Relaxed structures from a DFT study of these cases:
- Si in place of one Nb atom 0.7 Å below the Si-terminated NbSi2(10-12) surface
- Si in place of one Nb atom 1.2 Å below the Si-terminated NbSi2(10-12) surface
- Si in place of one Nb atom 3.3 Å below the Si-terminated NbSi2(10-12) surface
- Si in place of one Nb atom 4.1 Å below the Si-terminated NbSi2(10-12) surface

They can include metastable forms, forms that only their symmetry keeps from distorting, and reference structures, such as a clean host or a free molecule. Many lattices were held, and may come from another functional. Learned potentials proposed many of the starting structures, and made any amorphous part.

A slab (23 Nb and 53 Si atoms), relaxed in rev-vdW-DF2 with the first 24 atoms held:
76
Lattice="9.6135 0 0 0 10.6258 0 0 0 23.9" pbc="T T F"
Si 1.15 6.619 5.537
Si 5.957 6.619 5.537
Si 3.553 10.208 5.5
Si 8.36 10.208 5.5
Si 2.403 2.51 5.987
Si 7.21 2.51 5.987
Si 3.657 5.579 6.362
Si 8.464 5.579 6.362
Nb 1.202 9.098 6.381
Nb 6.008 9.098 6.381
Nb 0 1.47 6.812
Nb 4.807 1.47 6.812
Nb 1.202 4.468 7.243
Nb 6.008 4.468 7.243
Si 3.657 7.987 7.262
Si 8.464 7.987 7.262
Si 2.403 0.43 7.637
Si 7.21 0.43 7.637
Si 3.553 3.358 8.124
Si 8.36 3.358 8.124
Si 1.15 6.947 8.087
Si 5.957 6.947 8.087
Si 0 9.874 8.573
Si 4.807 9.874 8.573
Si 1.259 2.301 8.917
Si 6.066 2.309 8.918
Nb 3.598 5.835 8.994
Nb 8.392 5.84 8.987
Nb 2.395 8.821 9.415
Nb 7.203 8.813 9.423
Nb 3.607 1.198 9.824
Nb 8.411 1.2 9.829
Si 1.24 4.707 9.821
Si 6.041 4.722 9.839
Si 9.606 7.806 10.224
Si 4.816 7.811 10.258
Si 1.14 0.096 10.692
Si 5.969 0.093 10.686
Si 3.554 3.69 10.68
Si 8.37 3.691 10.658
Si 2.363 6.601 11.145
Si 7.181 6.639 11.167
Nb 1.18 2.572 11.521
Nb 6.015 2.59 11.54
Si 3.659 9.709 11.541
Si 8.456 9.713 11.556
Nb 9.608 5.596 11.957
Nb 4.789 5.585 12.071
Si 3.653 1.466 12.413
Si 8.477 1.489 12.433
Nb 1.21 8.572 12.424
Nb 5.966 8.592 12.546
Si 2.356 4.469 12.841
Si 7.268 4.502 12.793
Si 5.934 0.509 13.187
Si 3.529 7.56 13.155
Si 1.158 0.423 13.265
Si 8.367 7.52 13.276
Si 4.794 3.327 13.715
Si 9.61 3.303 13.812
Si 6.314 6.465 14.121
Nb 3.591 9.959 14.123
Nb 8.415 9.983 14.147
Si 1.038 6.622 14.203
Nb 2.397 2.305 14.473
Nb 7.183 2.331 14.526
Nb 8.483 5.326 14.942
Si 4.038 5.474 14.876
Si 1.212 9.216 15.135
Si 0.125 1.267 15.343
Si 4.767 7.886 15.317
Si 6.077 9.871 15.296
Si 4.791 1.372 15.375
Si 1.677 4.63 15.37
Si 6.157 4.393 15.68
Si 8.928 7.799 15.688

A slab (23 Nb and 53 Si atoms), relaxed in rev-vdW-DF2 with the first 24 atoms held:
76
Lattice="9.6135 0 0 0 10.6258 0 0 0 23.9" pbc="T T F"
Si 1.15 6.619 5.537
Si 5.957 6.619 5.537
Si 3.553 10.208 5.5
Si 8.36 10.208 5.5
Si 2.403 2.51 5.987
Si 7.21 2.51 5.987
Si 3.657 5.579 6.362
Si 8.464 5.579 6.362
Nb 1.202 9.098 6.381
Nb 6.008 9.098 6.381
Nb 0 1.47 6.812
Nb 4.807 1.47 6.812
Nb 1.202 4.468 7.243
Nb 6.008 4.468 7.243
Si 3.657 7.987 7.262
Si 8.464 7.987 7.262
Si 2.403 0.43 7.637
Si 7.21 0.43 7.637
Si 3.553 3.358 8.124
Si 8.36 3.358 8.124
Si 1.15 6.947 8.087
Si 5.957 6.947 8.087
Si 0 9.874 8.573
Si 4.807 9.874 8.573
Si 1.256 2.302 8.917
Si 6.062 2.305 8.925
Nb 3.597 5.837 8.988
Nb 8.4 5.841 8.98
Nb 2.394 8.829 9.416
Nb 7.202 8.817 9.418
Nb 3.6 1.193 9.83
Nb 8.408 1.198 9.837
Si 1.246 4.712 9.826
Si 6.055 4.726 9.821
Si 9.608 7.809 10.231
Si 4.81 7.815 10.26
Si 1.136 0.097 10.696
Si 5.954 0.082 10.704
Si 3.555 3.689 10.657
Si 8.356 3.697 10.66
Si 2.351 6.62 11.134
Si 7.176 6.65 11.163
Nb 1.219 2.579 11.536
Nb 6.005 2.59 11.544
Si 3.647 9.7 11.563
Si 8.451 9.683 11.562
Nb 4.798 5.589 11.953
Nb 9.606 5.601 11.97
Si 3.681 1.494 12.444
Si 8.458 1.462 12.437
Nb 1.207 8.571 12.453
Nb 5.949 8.589 12.549
Si 7.194 4.524 12.781
Si 2.455 4.522 12.862
Si 5.957 0.517 13.209
Si 3.503 7.46 13.239
Si 1.165 0.436 13.252
Si 8.276 7.463 13.318
Si 9.552 3.414 13.562
Si 4.746 3.507 13.738
Nb 8.404 9.933 14.129
Nb 3.568 9.97 14.121
Si 6.117 6.365 14.18
Si 1.042 6.556 14.231
Nb 2.38 2.329 14.51
Nb 7.225 2.375 14.53
Nb 8.408 5.284 14.935
Si 1.211 9.071 15.153
Si 4.834 1.392 15.333
Si 4.688 7.864 15.321
Si 6.052 9.817 15.27
Si 0.145 1.014 15.406
Si 2.082 4.76 15.408
Si 5.953 4.357 15.675
Si 8.876 7.742 15.713
Si 0.155 3.282 15.949

A slab (23 Nb and 53 Si atoms), relaxed in rev-vdW-DF2 with the first 24 atoms held:
76
Lattice="9.6135 0 0 0 10.6258 0 0 0 23.9" pbc="T T F"
Si 1.15 6.619 5.537
Si 5.957 6.619 5.537
Si 3.553 10.208 5.5
Si 8.36 10.208 5.5
Si 2.403 2.51 5.987
Si 7.21 2.51 5.987
Si 3.657 5.579 6.362
Si 8.464 5.579 6.362
Nb 1.202 9.098 6.381
Nb 6.008 9.098 6.381
Nb 0 1.47 6.812
Nb 4.807 1.47 6.812
Nb 1.202 4.468 7.243
Nb 6.008 4.468 7.243
Si 3.657 7.987 7.262
Si 8.464 7.987 7.262
Si 2.403 0.43 7.637
Si 7.21 0.43 7.637
Si 3.553 3.358 8.124
Si 8.36 3.358 8.124
Si 1.15 6.947 8.087
Si 5.957 6.947 8.087
Si 0 9.874 8.573
Si 4.807 9.874 8.573
Si 1.259 2.301 8.938
Si 6.059 2.307 8.93
Nb 3.597 5.835 8.97
Nb 8.402 5.831 8.981
Nb 2.393 8.825 9.413
Nb 7.199 8.83 9.414
Nb 3.603 1.193 9.834
Nb 8.407 1.2 9.841
Si 1.243 4.719 9.821
Si 6.057 4.726 9.821
Si 4.804 7.797 10.224
Si 9.598 7.809 10.217
Si 1.138 0.1 10.708
Si 5.936 0.095 10.693
Si 3.561 3.683 10.685
Si 8.361 3.687 10.686
Si 7.183 6.636 11.145
Si 2.391 6.656 11.123
Nb 1.223 2.598 11.585
Nb 5.975 2.585 11.563
Si 3.661 9.669 11.573
Si 8.467 9.69 11.575
Nb 4.811 5.599 11.965
Nb 9.609 5.607 11.958
Si 8.468 1.496 12.429
Nb 1.176 8.563 12.408
Nb 6 8.58 12.43
Si 3.602 1.438 12.459
Si 2.395 4.708 12.702
Si 7.204 4.563 12.784
Si 5.965 0.439 13.231
Si 1.198 0.363 13.286
Si 3.534 7.466 13.305
Si 8.335 7.469 13.286
Si 9.581 3.382 13.745
Si 4.913 3.381 13.78
Si 1.186 6.482 14.215
Nb 3.59 9.962 14.179
Nb 8.367 9.961 14.169
Si 2.36 2.644 14.34
Si 6.003 6.418 14.259
Nb 7.266 2.354 14.513
Nb 3.589 5.268 14.928
Nb 8.433 5.307 14.936
Si 6.039 8.936 15.096
Si 1.219 8.985 15.06
Si 0.079 1.286 15.353
Si 5.544 0.7 15.56
Si 4.041 7.678 15.711
Si 8.788 7.751 15.692
Si 6.003 4.423 15.766
Si 1.186 4.653 15.827

A slab (23 Nb and 53 Si atoms), relaxed in rev-vdW-DF2 with the first 24 atoms held:
76
Lattice="9.6135 0 0 0 10.6258 0 0 0 23.9" pbc="T T F"
Si 1.15 6.619 5.537
Si 5.957 6.619 5.537
Si 3.553 10.208 5.5
Si 8.36 10.208 5.5
Si 2.403 2.51 5.987
Si 7.21 2.51 5.987
Si 3.657 5.579 6.362
Si 8.464 5.579 6.362
Nb 1.202 9.098 6.381
Nb 6.008 9.098 6.381
Nb 0 1.47 6.812
Nb 4.807 1.47 6.812
Nb 1.202 4.468 7.243
Nb 6.008 4.468 7.243
Si 3.657 7.987 7.262
Si 8.464 7.987 7.262
Si 2.403 0.43 7.637
Si 7.21 0.43 7.637
Si 3.553 3.358 8.124
Si 8.36 3.358 8.124
Si 1.15 6.947 8.087
Si 5.957 6.947 8.087
Si 0 9.874 8.573
Si 4.807 9.874 8.573
Si 1.254 2.306 8.92
Si 6.061 2.309 8.928
Nb 3.596 5.836 8.974
Nb 8.404 5.837 8.976
Nb 2.398 8.816 9.412
Nb 7.2 8.827 9.416
Nb 3.601 1.196 9.843
Nb 8.414 1.202 9.832
Si 1.245 4.722 9.822
Si 6.053 4.728 9.821
Si 4.795 7.8 10.232
Si 9.61 7.803 10.228
Si 1.144 0.083 10.691
Si 5.933 0.094 10.692
Si 3.539 3.682 10.706
Si 8.355 3.693 10.683
Si 7.186 6.629 11.149
Si 2.389 6.609 11.165
Nb 1.185 2.568 11.513
Nb 5.984 2.592 11.56
Si 3.656 9.709 11.579
Si 8.47 9.697 11.563
Nb -0.001 5.609 11.943
Nb 4.817 5.596 11.959
Si 8.451 1.484 12.424
Nb 1.187 8.588 12.422
Nb 6.007 8.582 12.424
Si 3.507 1.527 12.517
Si 2.377 4.552 12.82
Si 7.211 4.557 12.787
Si 5.92 0.459 13.195
Si 1.229 0.485 13.306
Si 3.537 7.443 13.307
Si 8.356 7.454 13.275
Si 4.803 3.368 13.746
Si 0.087 3.328 13.77
Nb 8.329 9.93 14.146
Si 1.209 6.476 14.207
Nb 3.59 9.928 14.21
Si 6.014 6.402 14.264
Nb 7.246 2.373 14.502
Nb 8.463 5.278 14.918
Nb 3.618 5.304 14.955
Si 1.113 8.967 15.018
Si 6.056 8.872 15.088
Si 9.504 1.34 15.338
Si 5.694 0.624 15.548
Si 2.058 0.706 15.709
Si 5.993 4.384 15.712
Si 1.239 4.611 15.74
Si 4.021 7.683 15.725
Si 8.623 7.729 15.703

A slab (23 Nb and 53 Si atoms), relaxed in rev-vdW-DF2 with the first 24 atoms held:
76
Lattice="9.6135 0 0 0 10.6258 0 0 0 23.9" pbc="T T F"
Si 1.15 6.619 5.537
Si 5.957 6.619 5.537
Si 3.553 10.208 5.5
Si 8.36 10.208 5.5
Si 2.403 2.51 5.987
Si 7.21 2.51 5.987
Si 3.657 5.579 6.362
Si 8.464 5.579 6.362
Nb 1.202 9.098 6.381
Nb 6.008 9.098 6.381
Nb 0 1.47 6.812
Nb 4.807 1.47 6.812
Nb 1.202 4.468 7.243
Nb 6.008 4.468 7.243
Si 3.657 7.987 7.262
Si 8.464 7.987 7.262
Si 2.403 0.43 7.637
Si 7.21 0.43 7.637
Si 3.553 3.358 8.124
Si 8.36 3.358 8.124
Si 1.15 6.947 8.087
Si 5.957 6.947 8.087
Si 0 9.874 8.573
Si 4.807 9.874 8.573
Si 1.249 2.296 8.943
Si 6.057 2.306 8.934
Nb 3.587 5.833 8.982
Nb 8.387 5.824 8.969
Nb 2.402 8.821 9.378
Nb 7.196 8.823 9.411
Nb 3.6 1.206 9.834
Si 1.244 4.717 9.848
Si 6.032 4.712 9.83
Nb 8.421 1.187 9.858
Si 0.012 7.792 10.178
Si 4.776 7.814 10.211
Si 1.179 0.07 10.735
Si 5.896 0.094 10.73
Si 3.533 3.699 10.691
Si 8.356 3.709 10.699
Si 7.149 6.609 11.135
Si 2.331 6.74 11.125
Si 8.32 9.764 11.548
Nb 1.196 2.568 11.57
Nb 6.006 2.588 11.551
Si 3.631 9.701 11.571
Nb 4.763 5.617 11.971
Nb 9.575 5.663 11.986
Si 3.667 1.486 12.439
Nb 5.962 8.57 12.417
Si 8.451 1.491 12.458
Si 0.444 8.297 12.541
Si 2.346 4.567 12.794
Si 7.156 4.555 12.815
Si 5.985 0.397 13.335
Si 3.549 7.498 13.287
Si 1.239 0.335 13.36
Si 8.028 7.323 13.405
Si 4.777 3.344 13.786
Si 9.592 3.348 13.799
Nb 8.371 9.856 14.129
Nb 3.607 9.954 14.164
Si 1.134 6.343 14.396
Si 5.89 6.474 14.357
Nb 7.191 2.34 14.516
Nb 2.386 2.352 14.506
Si 1.29 8.82 14.747
Nb 3.556 5.316 14.919
Nb 8.372 5.273 14.989
Si 6.018 8.978 15.096
Si 0.027 1.332 15.257
Si 4.845 1.325 15.311
Si 5.93 4.372 15.699
Si 8.762 7.742 15.699
Si 3.989 7.762 15.717
Si 1.132 4.302 15.757

A slab (23 Nb and 53 Si atoms), relaxed in rev-vdW-DF2 with the first 24 atoms held:
76
Lattice="9.6135 0 0 0 10.6258 0 0 0 23.9" pbc="T T F"
Si 1.15 6.619 5.537
Si 5.957 6.619 5.537
Si 3.553 10.208 5.5
Si 8.36 10.208 5.5
Si 2.403 2.51 5.987
Si 7.21 2.51 5.987
Si 3.657 5.579 6.362
Si 8.464 5.579 6.362
Nb 1.202 9.098 6.381
Nb 6.008 9.098 6.381
Nb 0 1.47 6.812
Nb 4.807 1.47 6.812
Nb 1.202 4.468 7.243
Nb 6.008 4.468 7.243
Si 3.657 7.987 7.262
Si 8.464 7.987 7.262
Si 2.403 0.43 7.637
Si 7.21 0.43 7.637
Si 3.553 3.358 8.124
Si 8.36 3.358 8.124
Si 1.15 6.947 8.087
Si 5.957 6.947 8.087
Si 0 9.874 8.573
Si 4.807 9.874 8.573
Si 1.242 2.284 8.95
Si 6.055 2.305 8.93
Nb 3.58 5.834 8.986
Nb 8.407 5.835 8.964
Nb 2.402 8.83 9.376
Nb 7.21 8.814 9.424
Nb 3.61 1.206 9.824
Nb 8.411 1.192 9.834
Si 1.253 4.704 9.835
Si 6.052 4.721 9.82
Si 4.772 7.803 10.21
Si 0.071 7.778 10.363
Si 1.144 0.043 10.742
Si 5.951 0.097 10.728
Si 3.532 3.697 10.68
Si 8.351 3.688 10.688
Si 2.269 6.763 11.147
Si 7.216 6.622 11.155
Nb 5.998 2.597 11.536
Si 3.656 9.702 11.549
Si 8.498 9.692 11.546
Nb 1.204 2.55 11.583
Nb 4.781 5.608 11.948
Nb 9.584 5.557 11.97
Si 3.65 1.477 12.429
Si 8.436 1.481 12.427
Nb 5.997 8.566 12.368
Si 2.363 4.56 12.789
Si 7.171 4.56 12.797
Si 3.555 7.502 13.183
Si 1.161 0.333 13.346
Si 5.96 0.406 13.314
Si 8.352 7.479 13.309
Si 4.787 3.328 13.783
Si 9.592 3.355 13.805
Nb 3.603 9.934 14.133
Nb 8.326 9.961 14.125
Si 5.959 6.479 14.247
Si 1.146 6.398 14.298
Nb 2.386 2.353 14.507
Nb 7.196 2.357 14.495
Si 1.218 8.779 14.526
Nb 3.58 5.306 14.889
Nb 8.368 5.322 14.948
Si 5.947 8.868 15
Si 4.85 1.334 15.316
Si 0.001 1.248 15.368
Si 3.685 7.752 15.589
Si 1.135 4.389 15.721
Si 5.963 4.415 15.665
Si 8.189 7.886 15.795
Si 0.166 9.636 16.486

A slab (23 Nb and 53 Si atoms), relaxed in rev-vdW-DF2 with the first 24 atoms held:
76
Lattice="9.6135 0 0 0 10.6258 0 0 0 23.9" pbc="T T F"
Si 1.15 6.619 5.537
Si 5.957 6.619 5.537
Si 3.553 10.208 5.5
Si 8.36 10.208 5.5
Si 2.403 2.51 5.987
Si 7.21 2.51 5.987
Si 3.657 5.579 6.362
Si 8.464 5.579 6.362
Nb 1.202 9.098 6.381
Nb 6.008 9.098 6.381
Nb 0 1.47 6.812
Nb 4.807 1.47 6.812
Nb 1.202 4.468 7.243
Nb 6.008 4.468 7.243
Si 3.657 7.987 7.262
Si 8.464 7.987 7.262
Si 2.403 0.43 7.637
Si 7.21 0.43 7.637
Si 3.553 3.358 8.124
Si 8.36 3.358 8.124
Si 1.15 6.947 8.087
Si 5.957 6.947 8.087
Si 0 9.874 8.573
Si 4.807 9.874 8.573
Si 6.065 2.311 8.923
Si 1.181 2.257 8.997
Nb 3.589 5.813 8.991
Nb 8.413 5.845 8.97
Nb 2.406 8.835 9.412
Nb 7.208 8.822 9.412
Nb 8.399 1.195 9.797
Si 1.224 4.714 9.844
Si 6.101 4.714 9.834
Nb 3.6 1.19 9.879
Si 0.012 7.819 10.21
Si 4.81 7.8 10.215
Si 1.139 0.147 10.685
Si 5.973 0.093 10.722
Si 3.636 3.706 10.674
Si 8.409 3.715 10.672
Si 2.399 6.65 11.141
Si 7.212 6.631 11.147
Nb 6.081 2.593 11.553
Si 3.685 9.668 11.571
Si 8.485 9.709 11.551
Si 1.832 2.261 11.867
Nb 4.83 5.616 11.976
Nb 0.031 5.668 11.981
Si 8.523 1.518 12.367
Nb 1.216 8.611 12.394
Nb 6.025 8.565 12.401
Si 3.98 1.362 12.538
Si 2.379 4.6 12.809
Si 7.248 4.599 12.789
Si 3.569 7.466 13.279
Si 8.38 7.496 13.276
Si 6.136 0.366 13.387
Si 1.315 0.269 13.599
Si 0.098 3.492 13.664
Si 4.896 3.407 13.772
Nb 8.49 9.967 14.115
Nb 3.693 9.918 14.181
Si 1.235 6.506 14.312
Si 6.043 6.488 14.303
Nb 2.496 2.385 14.432
Nb 7.316 2.404 14.456
Nb 3.659 5.318 14.953
Nb 8.464 5.345 14.951
Si 6.122 8.916 15.037
Si 1.297 8.877 15.088
Si 0.104 1.536 15.239
Si 4.927 1.412 15.285
Si 1.224 4.406 15.691
Si 6.057 4.402 15.701
Si 3.954 7.736 15.685
Si 8.703 7.785 15.686

A slab (23 Nb and 53 Si atoms), relaxed in rev-vdW-DF2 with the first 24 atoms held:
76
Lattice="9.6135 0 0 0 10.6258 0 0 0 23.9" pbc="T T F"
Si 1.15 6.619 5.537
Si 5.957 6.619 5.537
Si 3.553 10.208 5.5
Si 8.36 10.208 5.5
Si 2.403 2.51 5.987
Si 7.21 2.51 5.987
Si 3.657 5.579 6.362
Si 8.464 5.579 6.362
Nb 1.202 9.098 6.381
Nb 6.008 9.098 6.381
Nb 0 1.47 6.812
Nb 4.807 1.47 6.812
Nb 1.202 4.468 7.243
Nb 6.008 4.468 7.243
Si 3.657 7.987 7.262
Si 8.464 7.987 7.262
Si 2.403 0.43 7.637
Si 7.21 0.43 7.637
Si 3.553 3.358 8.124
Si 8.36 3.358 8.124
Si 1.15 6.947 8.087
Si 5.957 6.947 8.087
Si 0 9.874 8.573
Si 4.807 9.874 8.573
Si 1.272 2.264 8.946
Si 6.06 2.309 8.924
Nb 3.572 5.811 9
Nb 8.382 5.851 8.98
Nb 2.401 8.814 9.414
Nb 7.201 8.82 9.416
Nb 3.625 1.17 9.823
Nb 8.43 1.24 9.834
Si 5.974 4.74 9.815
Si 1.224 4.819 9.794
Si 0.01 7.812 10.218
Si 4.794 7.801 10.224
Si 8.154 3.798 10.623
Si 5.954 0.104 10.726
Si 1.229 0.171 10.698
Si 3.555 3.655 10.73
Si 2.382 6.627 11.186
Si 7.175 6.625 11.158
Si 0.664 2.826 11.355
Si 8.488 9.704 11.53
Nb 6.003 2.602 11.562
Si 3.674 9.707 11.569
Nb 4.797 5.6 12.002
Nb 9.612 5.578 11.971
Si 8.369 1.433 12.422
Nb 1.206 8.623 12.395
Nb 6.013 8.578 12.402
Si 3.659 1.501 12.474
Si 7.184 4.585 12.832
Si 2.388 4.475 12.883
Si 5.998 0.416 13.338
Si 3.544 7.473 13.291
Si 8.367 7.474 13.255
Si 1.299 0.371 13.461
Si 0.11 3.421 13.82
Si 4.839 3.371 13.819
Nb 8.431 9.961 14.094
Nb 3.647 9.928 14.174
Si 1.226 6.501 14.273
Si 6.02 6.505 14.316
Nb 7.279 2.395 14.491
Nb 2.473 2.377 14.616
Nb 8.455 5.343 14.944
Nb 3.645 5.339 14.984
Si 1.263 8.95 15.048
Si 6.081 8.955 15.027
Si 0.064 1.417 15.258
Si 4.917 1.372 15.321
Si 6.037 4.419 15.707
Si 3.926 7.769 15.687
Si 8.746 7.789 15.652
Si 1.222 4.479 15.757
